Relaxed structures from a DFT study of 1,3-dimethylimidazol-2-ylidene adsorbed on amorphous SiO2 with 2.1 OSiMe3 and 2.1 OH per nm²

They can include metastable forms and reference structures, such as a clean host or a free molecule. Learned potentials proposed many of the starting structures, and made any amorphous part.

A slab (C14H44N2O60Si32), relaxed in r2SCAN+rVV10 with the first 34 atoms held:
152
Lattice="12.0481 0 0 -0.1842 12.0409 0 0 0 35" pbc="T T F"
H 6.495 8.504 5
H 1.397 2.37 5.221
H 5.891 4.253 5.189
H 11.44 11.547 5.236
O 0.269 11.591 5.618
O 0.771 2.226 5.933
O 8.161 3.645 6.092
H 10.633 4.226 6.212
Si 6.606 3.958 6.436
Si 6.571 8.685 6.449
Si 0.771 0.764 6.654
O 7.192 10.182 6.744
H 2.94 4.14 6.884
Si 9.444 3.98 7.027
O 5.941 2.668 7.147
O 7.549 7.546 7.092
O 5.076 8.57 7.086
O 2.237 0.405 7.21
O 6.488 5.182 7.481
O 9.145 0.083 7.704
O 11.695 0.874 7.784
O 9.067 5.368 7.81
O 3.884 10.753 7.875
O 9.703 2.679 7.951
Si 7.654 6.183 7.968
Si 7.948 10.878 8
Si 3.326 0.06 8.346
Si 10.2 1.178 8.301
Si 4.285 9.267 8.312
O 8.806 9.659 8.647
O 2.967 8.441 8.835
O 6.863 11.426 9.101
O 5.329 9.28 9.562
O 2.308 11.819 9.685
Si 3.023 4.287 8.322
O 3.026 5.884 8.438
O 4.468 1.163 8.661
Si 5.363 2.511 8.658
O 4.387 3.742 8.994
O 1.812 3.57 9.13
O 7.347 6.409 9.543
Si 2.854 7.011 9.548
O 6.551 2.614 9.762
O 10.342 1.097 9.908
O 1.388 6.77 10.211
Si 9.2 9.482 10.213
O 11.748 3.259 10.542
O 10.671 10.053 10.498
Si 1.316 3.292 10.648
O 4.124 7.013 10.566
O 9.046 7.959 10.67
Si 7.096 11.467 10.718
O 9.045 3.171 10.774
Si 10.46 2.365 10.92
Si 4.979 8.373 10.902
Si 7.606 2.433 10.97
Si 7.714 7.078 10.972
Si 2.006 0.272 11.141
O 7.928 0.856 11.075
O 8.168 10.344 11.096
O 1.981 1.911 11.219
O 0.315 11.826 11.375
O 6.414 7.941 11.479
O 1.729 4.569 11.598
Si 1.146 6.098 11.665
O 5.858 11.269 11.745
Si 11.376 10.642 11.822
O 3.986 9.211 11.867
O 8.088 6.067 12.168
O 11.685 6.06 12.264
O 2.729 11.57 12.268
O 10.729 1.875 12.43
O 7.056 2.818 12.447
O 0.16 9.385 12.412
O 1.883 7.176 12.651
O 10.335 11.314 12.884
Si 3.357 10.23 12.952
Si 1.081 8.435 13.336
Si 5.963 11.255 13.402
Si 10.252 0.766 13.501
H 2.464 3.207 13.686
Si 8.349 6.643 13.698
Si 7.295 1.912 13.782
O 8.241 8.201 13.845
H 7.578 9.509 13.803
O 6.175 0.762 13.899
O 8.722 1.142 13.863
Si 11.418 6.238 13.881
O 2.257 9.423 13.866
O 4.536 10.681 13.946
O 7.186 10.45 14.01
O 9.857 6.139 14.178
O 0.041 7.691 14.357
H 3.268 5.99 14.508
H 1.25 2.274 14.563
H 7.195 4.908 14.551
C 2.066 2.99 14.679
O 0.141 5.093 14.706
O 7.314 5.855 14.708
O 11.117 0.916 14.86
O 7.133 2.949 15.011
H 1.436 11.312 15.178
H 2.866 2.511 15.251
H 10.673 9.723 15.262
Si 1.484 4.55 15.495
C 2.841 5.832 15.5
H 8.457 8.316 15.634
H 6.099 9.117 15.579
H 5.366 7.504 15.719
H 9.261 10.642 15.749
H 2.485 6.797 15.872
C 10.299 10.418 16.017
C 1.083 11.66 16.149
Si 11.301 11.982 16.145
H 3.647 5.492 16.16
C 5.763 8.352 16.276
H 1.824 0.524 16.401
H 9.805 3.079 16.417
H 10.72 7.63 16.513
H 7.96 0.437 16.599
Si 7.364 2.847 16.647
H 8.997 4.636 16.553
C 8.168 7.951 16.634
H 6.252 0.672 16.95
H 5.009 8.762 16.945
H 1.342 10.89 16.883
C 9.026 3.621 16.959
H 5.985 4.842 16.995
H 10.296 9.914 16.988
N 6.909 7.905 17.065
C 7.255 1.057 17.158
H 5.023 3.374 17.226
H -0.011 3.75 17.301
C 0.956 4.255 17.268
H 10.567 6.046 17.298
C 5.992 3.838 17.425
C 10.369 7.112 17.401
N 8.936 7.33 17.533
C 11.037 0.788 17.747
H 9.967 0.98 17.833
H 1.681 3.642 17.81
H 0.859 5.202 17.807
H 11.565 1.734 17.874
H 9.304 3.659 18.016
H 7.455 0.925 18.225
C 6.867 7.24 18.267
H 10.879 7.505 18.281
H 6.111 3.928 18.509
H 11.327 0.138 18.578
C 8.142 6.877 18.565
H 5.944 7.075 18.794
H 8.55 6.342 19.404

A slab (C14H44N2O60Si32), relaxed in r2SCAN+rVV10 with the first 34 atoms held:
152
Lattice="12.0481 0 0 -0.1842 12.0409 0 0 0 35" pbc="T T F"
H 6.495 8.504 5
H 1.397 2.37 5.221
H 5.891 4.253 5.189
H 11.44 11.547 5.236
O 0.269 11.591 5.618
O 0.771 2.226 5.933
O 8.161 3.645 6.092
H 10.633 4.226 6.212
Si 6.606 3.958 6.436
Si 6.571 8.685 6.449
Si 0.771 0.764 6.654
O 7.192 10.182 6.744
H 2.94 4.14 6.884
Si 9.444 3.98 7.027
O 5.941 2.668 7.147
O 7.549 7.546 7.092
O 5.076 8.57 7.086
O 2.237 0.405 7.21
O 6.488 5.182 7.481
O 9.145 0.083 7.704
O 11.695 0.874 7.784
O 9.067 5.368 7.81
O 3.884 10.753 7.875
O 9.703 2.679 7.951
Si 7.654 6.183 7.968
Si 7.948 10.878 8
Si 3.326 0.06 8.346
Si 10.2 1.178 8.301
Si 4.285 9.267 8.312
O 8.806 9.659 8.647
O 2.967 8.441 8.835
O 6.863 11.426 9.101
O 5.329 9.28 9.562
O 2.308 11.819 9.685
Si 3.013 4.293 8.331
O 3.006 5.889 8.461
O 4.47 1.163 8.66
Si 5.365 2.514 8.665
O 4.383 3.745 8.99
O 1.804 3.59 9.157
O 7.311 6.468 9.514
Si 2.853 7.019 9.574
O 6.54 2.606 9.787
O 10.346 1.105 9.905
Si 9.162 9.472 10.226
O 1.415 6.785 10.293
O 10.622 10.058 10.523
O 11.739 3.267 10.573
O 4.141 7.022 10.573
Si 1.306 3.312 10.676
O 9.006 7.964 10.745
Si 7.077 11.508 10.7
O 9.038 3.164 10.793
Si 10.453 2.361 10.94
Si 4.994 8.376 10.91
Si 7.598 2.438 11.008
Si 7.683 7.037 10.977
Si 1.993 0.293 11.124
O 7.958 0.858 11.066
O 8.105 10.333 11.114
O 1.979 1.923 11.225
O 0.298 11.85 11.347
O 6.423 7.946 11.522
O 1.721 4.567 11.649
O 5.796 11.373 11.683
Si 1.176 6.104 11.754
Si 11.4 10.64 11.807
O 4.01 9.234 11.869
O 8.008 5.885 12.018
O 2.723 11.591 12.245
O 11.715 6.099 12.346
O 0.272 9.399 12.295
O 10.748 1.809 12.424
O 7.026 2.771 12.484
O 1.933 7.178 12.733
Si 3.362 10.264 12.929
O 10.378 11.261 12.93
H 7.71 10.077 13.04
Si 1.126 8.48 13.32
Si 5.913 11.341 13.33
Si 10.269 0.737 13.523
O 9.175 4.284 13.64
Si 8.412 5.753 13.612
O 9.659 6.864 13.844
O 7.16 10.406 13.764
O 6.186 0.779 13.934
O 8.727 1.083 13.852
Si 7.338 1.929 13.854
Si 11.222 6.517 13.859
O 2.286 9.474 13.869
O 4.534 10.737 13.926
H 2.11 0.832 14.151
H 4.235 3.144 14.165
H 5.055 4.715 14.196
O 0.027 7.859 14.335
H 9.362 3.98 14.532
O 7.271 6.02 14.635
H 1.584 2.386 14.787
C 4.591 3.946 14.818
O 11.059 0.893 14.913
O 11.62 5.367 14.921
C 1.807 1.351 15.062
H 3.953 8.097 15.123
O 7.194 2.81 15.186
H 5.221 6.83 15.179
H -0.138 10.218 15.181
H 3.717 4.374 15.317
H 7.405 7.514 15.429
H 9.466 9.059 15.548
H 2.671 1.359 15.731
C 4.701 7.605 15.743
H 9.147 10.788 15.782
Si 0.328 0.557 15.854
C 7.009 8.421 15.945
Si 5.849 3.314 16.033
C 0.296 10.746 16.031
H 1.337 10.429 16.116
N 5.701 8.582 16.153
C 9.04 9.798 16.223
H 4.978 0.994 16.281
H 10.275 3.022 16.322
N 7.627 9.513 16.397
H 9.158 4.37 16.595
Si 11.46 5.215 16.558
H 4.225 7.172 16.623
H 1.51 3.885 16.709
C 5.476 9.807 16.737
H 6.833 5.423 16.779
C 10.129 3.951 16.878
C 6.691 10.396 16.888
H 11.82 10.404 16.926
C 5.194 1.821 16.962
H 1.782 5.593 17.041
H 9.893 7.069 16.959
H 11.561 7.658 17.036
H 4.487 10.164 16.958
C 1.096 4.759 17.215
H 9.553 9.757 17.184
C 6.364 4.582 17.291
C 10.902 6.831 17.307
H 6.963 11.367 17.262
H 4.277 2.072 17.504
C 0.041 1.219 17.573
H 0.083 2.303 17.647
H 5.925 1.482 17.701
H 5.489 4.935 17.847
H 10.063 3.69 17.938
H 11.119 0.891 17.957
H 7.066 4.161 18.015
H 0.812 0.809 18.234
H 1.082 4.557 18.289
H 10.867 6.759 18.398

A slab (C14H44N2O60Si32), relaxed in r2SCAN+rVV10 with the first 34 atoms held:
152
Lattice="12.0481 0 0 -0.1842 12.0409 0 0 0 35" pbc="T T F"
H 6.495 8.504 5
H 1.397 2.37 5.221
H 5.891 4.253 5.189
H 11.44 11.547 5.236
O 0.269 11.591 5.618
O 0.771 2.226 5.933
O 8.161 3.645 6.092
H 10.633 4.226 6.212
Si 6.606 3.958 6.436
Si 6.571 8.685 6.449
Si 0.771 0.764 6.654
O 7.192 10.182 6.744
H 2.94 4.14 6.884
Si 9.444 3.98 7.027
O 5.941 2.668 7.147
O 7.549 7.546 7.092
O 5.076 8.57 7.086
O 2.237 0.405 7.21
O 6.488 5.182 7.481
O 9.145 0.083 7.704
O 11.695 0.874 7.784
O 9.067 5.368 7.81
O 3.884 10.753 7.875
O 9.703 2.679 7.951
Si 7.654 6.183 7.968
Si 7.948 10.878 8
Si 3.326 0.06 8.346
Si 10.2 1.178 8.301
Si 4.285 9.267 8.312
O 8.806 9.659 8.647
O 2.967 8.441 8.835
O 6.863 11.426 9.101
O 5.329 9.28 9.562
O 2.308 11.819 9.685
Si 2.953 4.253 8.362
O 2.938 5.852 8.522
Si 5.36 2.51 8.638
O 4.479 1.15 8.662
O 4.332 3.699 9.011
O 1.724 3.544 9.193
O 6.69 2.63 9.541
O 7.337 6.493 9.514
Si 2.849 7.022 9.603
O 10.275 1.048 9.915
Si 9.204 9.542 10.224
O 1.446 6.782 10.402
O 10.748 9.943 10.444
O 4.161 7.034 10.57
Si 1.316 3.227 10.745
Si 7.096 11.594 10.711
O 8.99 8.052 10.782
Si 7.538 2.59 10.92
O 11.76 3.019 10.877
O 9.08 3.14 10.925
Si 5.007 8.392 10.916
Si 7.696 7.093 10.961
Si 2.056 0.28 11.137
Si 10.386 2.171 11.091
O 8.264 10.539 11.095
O 7.773 1.01 11.18
O 2.093 1.895 11.271
O 0.342 11.838 11.273
O 6.433 7.959 11.534
Si 11.677 10.445 11.649
O 5.783 11.37 11.63
O 1.779 4.505 11.66
Si 1.273 6.035 11.842
O 4.049 9.211 11.922
O 6.636 3.336 12.007
O 8.052 5.929 11.993
O 0.697 9.269 11.968
O 2.744 11.553 12.252
O 11.851 5.964 12.542
O 10.414 1.433 12.552
O 2.069 7.068 12.84
Si 3.46 10.284 12.968
O 10.82 10.866 12.971
O 5.16 1.453 13.111
Si 1.317 8.466 13.243
Si 5.621 12.003 13.154
Si 6.011 2.841 13.44
H 8.334 9.933 13.543
Si 10.851 0.309 13.624
Si 8.489 5.817 13.555
O 9.735 6.849 13.795
O 7.191 0.035 13.949
O 5 4.027 13.883
O 8.98 4.347 13.946
O 2.39 9.479 13.913
O 4.636 10.911 13.866
Si 11.312 6.603 13.952
H 8.295 3.619 14.124
H 7.343 1.009 14.233
H 6.401 6.174 14.234
O 0.051 8.041 14.17
H 4.217 6.82 14.27
H 9.749 9.2 14.327
O 0.124 0.776 14.43
H 1.823 4.674 14.361
H 3.005 0.767 14.481
O 7.192 2.537 14.455
O 7.295 6.416 14.493
C 8.774 9.639 14.493
H 2.3 2.994 14.557
C 2.374 3.987 15.002
H 8.13 8.92 14.99
C 9.436 12.008 15.017
Si 4.145 4.522 15.2
H 10.274 2.524 15.277
O 11.605 5.746 15.291
C 4.234 6.388 15.275
N 8.886 10.818 15.345
C 2.772 0.5 15.511
H 0.25 9.962 15.589
H 3.103 11.606 15.733
Si 0.949 0.365 15.827
H 3.36 6.787 15.793
H 5.118 6.753 15.801
N 9.314 0.812 16.021
H 8.676 2.776 15.982
H 1.858 3.974 15.965
H 3.204 1.275 16.148
C 9.613 2.235 16.09
H 10.48 8.517 16.403
C 0.243 10.706 16.385
C 8.226 10.928 16.535
H 9.218 7.293 16.62
H 4.946 2.7 16.696
C 4.912 3.791 16.739
H 5.942 4.143 16.84
H 1.436 7.7 16.8
H 11.288 10.728 16.82
H 0.476 2.564 16.873
Si 11.464 6.277 16.864
C 8.561 0.167 16.964
H 10.088 2.448 17.041
C 10.192 7.637 16.978
H 7.688 10.097 16.955
C 0.535 1.534 17.223
H 0.925 10.357 17.165
H 1.823 6.098 17.442
C 1.075 6.894 17.442
H 4.359 4.084 17.637
H 11.658 1.279 17.741
H 9.87 4.582 17.671
H 8.183 0.677 17.831
H 1.345 1.481 17.957
H 11.53 4.03 17.97
C 10.873 4.899 17.962
H 10.083 7.944 18.022
H 1.005 7.285 18.46
H 10.814 5.275 18.988

A slab (C14H44N2O60Si32), relaxed in r2SCAN+rVV10 with the first 34 atoms held:
152
Lattice="12.0481 0 0 -0.1842 12.0409 0 0 0 35" pbc="T T F"
H 6.495 8.504 5
H 1.397 2.37 5.221
H 5.891 4.253 5.189
H 11.44 11.547 5.236
O 0.269 11.591 5.618
O 0.771 2.226 5.933
O 8.161 3.645 6.092
H 10.633 4.226 6.212
Si 6.606 3.958 6.436
Si 6.571 8.685 6.449
Si 0.771 0.764 6.654
O 7.192 10.182 6.744
H 2.94 4.14 6.884
Si 9.444 3.98 7.027
O 5.941 2.668 7.147
O 7.549 7.546 7.092
O 5.076 8.57 7.086
O 2.237 0.405 7.21
O 6.488 5.182 7.481
O 9.145 0.083 7.704
O 11.695 0.874 7.784
O 9.067 5.368 7.81
O 3.884 10.753 7.875
O 9.703 2.679 7.951
Si 7.654 6.183 7.968
Si 7.948 10.878 8
Si 3.326 0.06 8.346
Si 10.2 1.178 8.301
Si 4.285 9.267 8.312
O 8.806 9.659 8.647
O 2.967 8.441 8.835
O 6.863 11.426 9.101
O 5.329 9.28 9.562
O 2.308 11.819 9.685
Si 3.013 4.293 8.331
O 3.005 5.89 8.462
O 4.47 1.163 8.66
Si 5.365 2.514 8.665
O 4.383 3.745 8.989
O 1.804 3.59 9.157
O 7.311 6.468 9.514
Si 2.852 7.019 9.575
O 6.54 2.607 9.787
O 10.346 1.105 9.905
Si 9.162 9.472 10.226
O 1.415 6.785 10.294
O 10.621 10.059 10.523
O 11.739 3.268 10.573
O 4.141 7.022 10.574
Si 1.306 3.312 10.676
O 9.005 7.965 10.745
Si 7.077 11.509 10.7
O 9.038 3.165 10.793
Si 10.453 2.362 10.94
Si 4.994 8.376 10.91
Si 7.599 2.439 11.007
Si 7.682 7.038 10.977
Si 1.993 0.294 11.124
O 7.958 0.859 11.066
O 8.105 10.334 11.114
O 1.979 1.923 11.224
O 0.298 11.851 11.347
O 6.423 7.947 11.521
O 1.721 4.567 11.649
O 5.795 11.374 11.682
Si 1.176 6.104 11.755
Si 11.4 10.641 11.808
O 4.01 9.236 11.868
O 8.006 5.887 12.02
O 2.723 11.593 12.246
O 11.716 6.098 12.349
O 0.271 9.4 12.296
O 10.748 1.811 12.424
O 7.026 2.773 12.483
O 1.933 7.179 12.734
Si 3.362 10.264 12.929
O 10.378 11.263 12.931
H 7.709 10.077 13.038
Si 1.126 8.48 13.32
Si 5.913 11.342 13.329
Si 10.268 0.739 13.524
O 9.172 4.289 13.644
Si 8.411 5.758 13.614
O 9.659 6.869 13.843
O 7.161 10.409 13.762
O 6.185 0.781 13.933
O 8.726 1.085 13.852
Si 7.337 1.931 13.854
Si 11.222 6.519 13.861
O 2.287 9.474 13.869
O 4.535 10.737 13.926
H 2.108 0.871 14.139
H 4.237 3.167 14.156
H 5.061 4.735 14.202
O 0.028 7.861 14.336
H 9.353 3.983 14.537
O 7.273 6.029 14.639
H 1.558 2.419 14.769
C 4.593 3.962 14.816
O 11.057 0.895 14.914
O 11.616 5.371 14.926
C 1.798 1.389 15.048
O 7.191 2.813 15.184
H 5.221 6.853 15.205
H 3.961 8.128 15.159
H -0.104 10.233 15.181
H 3.719 4.389 15.316
H 7.414 7.522 15.433
H 9.486 9.058 15.524
H 2.664 1.415 15.714
Si 0.334 0.577 15.849
C 4.712 7.633 15.772
H 9.18 10.79 15.763
C 7.028 8.434 15.949
Si 5.846 3.32 16.03
C 0.326 10.768 16.028
H 1.371 10.464 16.112
N 5.723 8.606 16.168
C 9.071 9.8 16.204
H 4.962 1.004 16.268
H 10.272 3.024 16.323
N 7.657 9.525 16.39
H 9.15 4.369 16.595
Si 11.45 5.222 16.562
H 1.508 3.905 16.724
H 4.244 7.206 16.66
C 5.512 9.836 16.746
H 6.836 5.423 16.784
C 10.122 3.953 16.88
C 6.732 10.417 16.883
H 11.856 10.422 16.926
C 5.183 1.826 16.953
H 9.871 7.069 16.953
H 11.537 7.666 17.039
H 4.527 10.202 16.973
H 1.766 5.615 17.057
C 1.085 4.776 17.228
H 9.592 9.755 17.16
H 7.014 11.389 17.248
C 6.364 4.582 17.293
C 10.879 6.836 17.306
H 4.269 2.079 17.497
C 0.049 1.235 17.57
H 0.078 2.319 17.645
H 5.913 1.479 17.69
H 5.49 4.936 17.849
H 10.055 3.691 17.939
H 11.133 0.895 17.96
H 7.064 4.156 18.017
H 0.828 0.834 18.226
H 1.067 4.574 18.302
H 10.839 6.765 18.397

A slab (C14H44N2O60Si32), relaxed in r2SCAN+rVV10 with the first 34 atoms held:
152
Lattice="12.0481 0 0 -0.1842 12.0409 0 0 0 35" pbc="T T F"
H 6.495 8.504 5
H 1.397 2.37 5.221
H 5.891 4.253 5.189
H 11.44 11.547 5.236
O 0.269 11.591 5.618
O 0.771 2.226 5.933
O 8.161 3.645 6.092
H 10.633 4.226 6.212
Si 6.606 3.958 6.436
Si 6.571 8.685 6.449
Si 0.771 0.764 6.654
O 7.192 10.182 6.744
H 2.94 4.14 6.884
Si 9.444 3.98 7.027
O 5.941 2.668 7.147
O 7.549 7.546 7.092
O 5.076 8.57 7.086
O 2.237 0.405 7.21
O 6.488 5.182 7.481
O 9.145 0.083 7.704
O 11.695 0.874 7.784
O 9.067 5.368 7.81
O 3.884 10.753 7.875
O 9.703 2.679 7.951
Si 7.654 6.183 7.968
Si 7.948 10.878 8
Si 3.326 0.06 8.346
Si 10.2 1.178 8.301
Si 4.285 9.267 8.312
O 8.806 9.659 8.647
O 2.967 8.441 8.835
O 6.863 11.426 9.101
O 5.329 9.28 9.562
O 2.308 11.819 9.685
Si 3.019 4.286 8.326
O 3.019 5.883 8.439
O 4.47 1.163 8.662
Si 5.367 2.511 8.666
O 4.387 3.743 8.993
O 1.81 3.572 9.142
O 7.354 6.416 9.545
Si 2.85 7.01 9.55
O 6.538 2.614 9.798
O 10.337 1.091 9.91
O 1.394 6.764 10.23
Si 9.207 9.479 10.207
O 10.69 10.036 10.46
O 11.752 3.244 10.572
O 4.127 7.011 10.564
Si 1.321 3.294 10.664
O 9.041 7.965 10.698
Si 7.097 11.459 10.712
O 9.045 3.159 10.779
Si 10.459 2.35 10.936
Si 4.971 8.378 10.897
Si 7.605 2.432 11.006
Si 7.702 7.085 10.982
Si 2.006 0.279 11.137
O 7.903 0.849 11.112
O 8.186 10.353 11.086
O 1.991 1.912 11.226
O 0.318 11.826 11.373
O 6.405 7.959 11.474
O 1.744 4.565 11.613
Si 1.169 6.092 11.691
O 5.837 11.216 11.698
Si 11.373 10.636 11.79
O 3.959 9.202 11.858
O 8.046 6.091 12.195
O 11.714 6.059 12.302
O 2.742 11.591 12.264
O 10.707 1.851 12.448
O 0.161 9.379 12.382
O 7.116 2.825 12.508
O 1.912 7.19 12.656
O 10.288 11.289 12.814
Si 3.352 10.243 12.936
Si 1.087 8.448 13.319
Si 5.973 11.21 13.35
Si 10.251 0.718 13.505
H 4.156 2.67 13.715
H 4.786 4.313 13.726
O 6.183 0.72 13.814
Si 7.304 1.874 13.83
Si 8.247 6.611 13.761
Si 11.386 6.299 13.896
H 7.495 9.413 13.854
O 2.247 9.453 13.856
O 7.215 10.437 13.94
O 4.548 10.658 13.927
O 8.746 1.149 13.95
H 3.861 7.274 14.014
O 7.83 8.09 14.041
O 9.822 6.335 14.132
C 4.332 3.541 14.353
O 0.081 7.713 14.362
H 3.353 3.897 14.681
H 7.495 4.661 14.671
O 7.363 5.617 14.719
O 11.169 0.747 14.833
O 0.007 5.116 14.767
H 5.216 6.404 14.786
C 4.283 6.937 14.96
O 6.978 2.791 15.13
H 10.753 9.545 15.087
H 6.675 8.303 15.425
H 9.215 10.329 15.352
H 3.567 6.284 15.457
H 1.338 11.028 15.692
Si 5.446 3.068 15.77
N 4.562 8.081 15.818
C 10.205 10.175 15.789
H 4.656 0.707 15.908
H 1.03 2.546 15.89
H 9.924 3.117 15.893
C 5.769 8.627 15.961
Si 11.07 11.779 16.152
Si 11.836 4.624 16.333
H 9.378 4.751 16.285
H 6.715 11.458 16.433
C 10.106 3.978 16.541
H 2.595 8.571 16.53
C 3.642 8.816 16.528
C 0.822 11.483 16.541
C 4.796 1.53 16.61
H 2.083 3.76 16.631
C 1.081 3.324 16.655
H 6.091 5.287 16.692
H 10.089 9.594 16.71
H 1.529 0.365 16.798
N 5.643 9.691 16.758
H 7.671 10.071 16.968
H 3.826 1.758 17.063
C 5.636 4.377 17.081
C 4.322 9.833 17.119
C 6.729 10.595 17.099
H 11.411 6.907 17.206
H 9.383 0.858 17.32
H 1.074 6.495 17.333
H 5.467 1.209 17.412
C 0.061 6.101 17.447
H 0.907 10.799 17.392
H 4.663 4.621 17.519
C 10.406 0.579 17.587
H 0.948 2.855 17.633
H 9.914 3.664 17.57
H 3.983 10.644 17.738
H 10.924 1.489 17.893
H 6.273 4.003 17.887
H 6.617 10.913 18.134
H -0.079 5.839 18.499
H 10.179 11.95 18.45

A slab (C9H36O60Si32), relaxed in r2SCAN+rVV10 with the first 34 atoms held:
137
Lattice="12.0481 0 0 -0.1842 12.0409 0 0 0 31" pbc="T T F"
H 6.495 8.504 5
H 1.397 2.37 5.221
H 5.891 4.253 5.189
H 11.44 11.547 5.236
O 0.269 11.591 5.618
O 0.771 2.226 5.933
O 8.161 3.645 6.092
H 10.633 4.226 6.212
Si 6.606 3.958 6.436
Si 6.571 8.685 6.449
Si 0.771 0.764 6.654
O 7.192 10.182 6.744
H 2.94 4.14 6.884
Si 9.444 3.98 7.027
O 5.941 2.668 7.147
O 7.549 7.546 7.092
O 5.076 8.57 7.086
O 2.237 0.405 7.21
O 6.488 5.182 7.481
O 9.145 0.083 7.704
O 11.695 0.874 7.784
O 9.067 5.368 7.81
O 3.884 10.753 7.875
O 9.703 2.679 7.951
Si 7.654 6.183 7.968
Si 7.948 10.878 8
Si 3.326 0.06 8.346
Si 10.2 1.178 8.301
Si 4.285 9.267 8.312
O 8.806 9.659 8.647
O 2.967 8.441 8.835
O 6.863 11.426 9.101
O 5.329 9.28 9.562
O 2.308 11.819 9.685
Si 2.984 4.274 8.344
O 2.972 5.868 8.505
Si 5.363 2.516 8.646
O 4.462 1.161 8.677
O 4.35 3.717 9.004
O 1.762 3.539 9.151
O 7.38 6.487 9.524
O 6.648 2.646 9.601
Si 2.89 7.024 9.603
O 10.321 1.066 9.902
Si 9.263 9.519 10.188
O 10.862 9.863 10.3
O 1.492 6.788 10.393
O 4.205 7.034 10.56
O 11.748 3.146 10.721
Si 1.312 3.273 10.688
Si 7.172 11.569 10.719
O 9.055 8.045 10.766
O 9.064 3.173 10.852
Si 5.057 8.386 10.922
Si 10.402 2.28 10.987
Si 7.537 2.579 10.957
Si 7.761 7.078 10.982
O 8.411 10.579 11.044
Si 2.151 0.291 11.165
O 7.827 1.001 11.15
O 2.008 1.892 11.252
O 6.492 7.963 11.513
O 0.376 11.81 11.525
O 1.796 4.511 11.626
Si 11.692 10.22 11.604
O 5.937 11.272 11.717
Si 1.307 6.051 11.834
O 0.793 9.177 11.925
O 4.091 9.215 11.916
O 8.156 5.942 12.015
O 6.716 3.253 12.146
O 2.862 11.583 12.252
O 10.632 1.489 12.402
O 11.867 6.045 12.462
O 2.146 7.035 12.847
O 10.754 10.791 12.811
Si 11.525 0.274 12.892
Si 3.555 10.285 12.994
Si 1.402 8.425 13.276
Si 5.906 11.783 13.309
O 5.571 1.273 13.404
H 2.933 3.424 13.393
Si 8.664 5.663 13.552
Si 6.535 2.592 13.661
O 9.394 4.238 13.653
H 8.884 3.407 13.942
Si 11.386 6.589 13.945
O 9.799 6.808 13.886
O 2.431 9.505 13.891
O 4.733 10.827 13.931
O 7.331 11.623 14.026
O 0.349 0.549 14.169
H 7.868 0.502 14.23
O 0.114 8.042 14.164
O 7.931 2.191 14.268
H 3.011 2.01 14.437
C 2.906 3.097 14.433
H 4.103 6.198 14.438
O 5.688 3.709 14.483
H 6.758 5.229 14.603
O 7.443 5.917 14.578
H 1.923 3.358 14.835
O 11.871 5.63 15.137
Si 4.292 3.923 15.357
C 4.05 5.767 15.44
H 11.263 2.828 15.634
H 10.037 10.832 15.589
H 9.889 1.737 15.662
Si 12.015 0.492 15.831
H 11.614 10.07 15.817
H 3.074 6.028 15.856
H 4.82 6.247 16.049
C 10.874 1.921 16.104
C 10.987 10.909 16.126
H 2.072 11.83 16.389
H 2.093 1.536 16.587
H 9.555 4.263 16.634
C 1.585 0.582 16.729
Si 11.602 5.673 16.788
H 9.158 5.969 16.775
H 4.753 2.102 16.961
C 4.552 3.174 17.041
H 11.158 8.102 16.978
H 0.816 3.544 17.142
C 9.84 5.192 17.129
H 0.839 7.777 17.126
H 10.726 2.126 17.167
H 10.771 10.788 17.191
C 11.893 7.41 17.394
H 5.408 3.636 17.539
H 1.807 4.962 17.496
C 0.803 4.541 17.581
H 3.678 3.301 17.685
H 1.427 0.444 17.801
H 9.676 5.072 18.203
H 11.804 7.45 18.483
H 0.585 4.432 18.647
